Relaxed surfaces of MoGe2 (I4/mmm)

Miller indices refer to the conventional cell with roughly a = 3.3 Å, c = 8.2 Å. A slab's termination, or an adsorbate's site, needn't be the most stable one. Unless it was free, the lattice is the bulk crystal's, which may come from another functional.

A (001) slab (8 Ge and 4 Mo atoms), relaxed in r2SCAN:
12
Lattice="3.3189 0 0 0 3.3189 0 0 0 29.5168" pbc="T T F"
Ge 0 0 7.305
Mo 1.659 1.659 8.654
Ge 0 0 9.928
Ge 1.659 1.659 11.372
Mo 0 0 12.705
Ge 1.659 1.659 14.029
Ge 0 0 15.488
Mo 1.659 1.659 16.811
Ge 0 0 18.145
Ge 1.659 1.659 19.589
Mo 0 0 20.863
Ge 1.659 1.659 22.212

A (110) slab (14 Ge and 7 Mo atoms), relaxed in r2SCAN:
21
Lattice="4.6937 0 0 -2.3468 4.0961 0 0 0 28.661" pbc="T T F"
Ge 2.347 1.293 7.247
Ge 0 2.804 7.247
Mo 0 0 7.437
Ge 0 1.343 9.611
Ge 2.347 2.753 9.611
Mo 2.347 0 9.678
Mo 0 0 11.995
Ge 2.347 1.332 11.98
Ge 0 2.764 11.98
Mo 2.347 0 14.33
Ge 0 1.329 14.33
Ge 2.347 2.767 14.33
Mo 0 0 16.666
Ge 2.347 1.332 16.681
Ge 0 2.764 16.681
Mo 2.347 0 18.983
Ge 0 1.343 19.05
Ge 2.347 2.753 19.05
Mo 0 0 21.224
Ge 2.347 1.293 21.414
Ge 0 2.804 21.414

A (101) slab (10 Ge and 5 Mo atoms), relaxed in r2SCAN:
15
Lattice="3.3189 0 0 -1.6595 4.4195 0 0 0 28.9658" pbc="T T F"
Ge 1.659 0.505 7.371
Mo 1.659 3.128 8.446
Ge 0 1.295 9.291
Ge 0 3.769 10.367
Mo 1.659 1.907 11.44
Ge 0 0.059 12.44
Ge 0 2.53 13.441
Mo 1.659 0.681 14.483
Ge 1.659 3.252 15.525
Ge 0 1.303 16.526
Mo 0 3.874 17.525
Ge 1.659 2.012 18.599
Ge 0 0.067 19.675
Mo 0 2.653 20.52
Ge 1.659 0.857 21.595

A (103) slab (14 Ge and 7 Mo atoms), relaxed in r2SCAN:
21
Lattice="3.3189 0 0 -1.6595 6.4469 0 0 0 27.2958" pbc="T T F"
Ge 1.659 5.689 7.248
Ge 0 3.308 7.3
Mo 1.659 1.312 7.484
Ge 0 0.84 9.414
Ge 1.659 3.056 9.427
Mo 0 5.154 9.379
Ge 1.659 4.744 11.485
Ge 1.659 0.501 11.569
Mo 0 2.622 11.558
Mo 0 0.079 13.648
Ge 1.659 2.206 13.621
Ge 0 4.399 13.674
Mo 1.659 3.984 15.737
Ge 0 6.105 15.727
Ge 0 1.861 15.811
Mo 1.659 1.451 17.917
Ge 0 3.549 17.868
Ge 1.659 5.765 17.882
Mo 0 5.293 19.812
Ge 0 0.916 20.048
Ge 1.659 3.297 19.996
